Relaxed structures: Fm-3m Co(100) on P-4m2 AlGaAs2(001) [zincblende (100)]

5 cells of Co(100) on 2 of AlGaAs2(001), with [031] along [110]; the film is strained by +2.1% and +2.1% in the plane and −2.2% along its normal. The learned potential PET-MAD placed the film on the substrate, for up to three pairs of terminations. DFT then relaxed up to 6 Å on each side of the interface, with the rest of the substrate held and the rest of the film rigid, and the same atoms of each slab alone.

The interface (Al8As16Co35Ga8), relaxed in r2SCAN+rVV10:
67
Lattice="3.9959 3.9959 0 -3.9959 3.9959 0 0 0 46.08" pbc="T T F"
Ga 0 0 7
As -0.003 2.283 7.048
As 0 5.709 7.051
Al -1.999 5.991 8.543
Al 1.997 5.99 8.545
As -2.003 3.994 9.981
As 2.004 3.992 9.98
Ga 0 0 11.394
Ga 0 3.996 11.394
As 0 1.998 12.815
As 0 5.994 12.815
Al -1.998 1.998 14.23
Al 1.998 1.998 14.23
As -1.998 3.996 15.645
As 1.998 3.996 15.645
Ga 0 0 17.066
Ga 0 3.996 17.066
As 0 1.998 18.487
As 0 5.994 18.487
Al -1.998 1.998 19.902
Al 1.998 1.998 19.902
As -1.998 3.996 21.316
As 1.998 3.996 21.316
Ga 0.015 4.027 22.744
Ga -0.008 7.976 22.696
As 0.058 1.971 24.067
As 0.012 6.044 24.193
Al -1.908 2.077 25.521
Al -2.02 5.883 25.616
As 1.7 4.024 26.832
Ga -0.894 3.832 27.076
As 0.493 0.513 27.317
Co -0.21 2.155 28.929
Co -2.588 2.891 28.861
Co 2.936 3.722 28.911
Co 0.608 4.528 28.917
Co -1.758 5.381 28.869
Co -1.023 3.753 30.545
Co -3.384 4.532 30.541
Co -0.189 6.143 30.547
Co 1.385 2.927 30.572
Co 2.21 5.335 30.562
Co -0.201 2.14 32.257
Co -2.6 2.943 32.259
Co 3.001 3.739 32.255
Co 0.597 4.538 32.254
Co -1.797 5.335 32.26
Co 1.399 2.94 33.953
Co -0.998 3.739 33.953
Co -3.396 4.538 33.953
Co 2.198 5.338 33.953
Co -0.199 6.137 33.953
Co -0.199 2.141 35.665
Co -2.597 2.94 35.665
Co 2.998 3.739 35.665
Co 0.6 4.538 35.665
Co -1.797 5.338 35.665
Co 1.399 2.94 37.377
Co -0.998 3.739 37.377
Co -3.396 4.538 37.377
Co 2.198 5.338 37.377
Co -0.199 6.137 37.377
Co -0.199 2.141 39.088
Co -2.597 2.94 39.088
Co 2.998 3.739 39.088
Co 0.6 4.538 39.088
Co -1.797 5.338 39.088

The strained slab of Fm-3m Co(100) alone (Co35), relaxed in r2SCAN+rVV10:
35
Lattice="3.9959 3.9959 0 -3.9959 3.9959 0 0 0 24" pbc="T T F"
Co -0.19 2.147 6.923
Co -2.587 2.946 6.923
Co 3.007 3.745 6.923
Co 0.609 4.544 6.923
Co -1.788 5.343 6.924
Co 1.409 2.946 8.582
Co -0.989 3.745 8.582
Co -3.387 4.544 8.582
Co 2.208 5.343 8.582
Co -0.19 6.143 8.582
Co -0.19 2.147 10.295
Co -2.587 2.946 10.295
Co 3.007 3.745 10.295
Co 0.609 4.544 10.295
Co -1.788 5.343 10.295
Co 1.409 2.946 12
Co -0.989 3.745 12
Co -3.387 4.544 12
Co 2.208 5.343 12
Co -0.19 6.143 12
Co -0.19 2.147 13.712
Co -2.587 2.946 13.712
Co 3.007 3.745 13.712
Co 0.609 4.544 13.712
Co -1.788 5.343 13.712
Co 1.409 2.946 15.423
Co -0.989 3.745 15.423
Co -3.387 4.544 15.423
Co 2.208 5.343 15.423
Co -0.19 6.143 15.423
Co -0.19 2.147 17.135
Co -2.587 2.946 17.135
Co 3.007 3.745 17.135
Co 0.609 4.544 17.135
Co -1.788 5.343 17.135
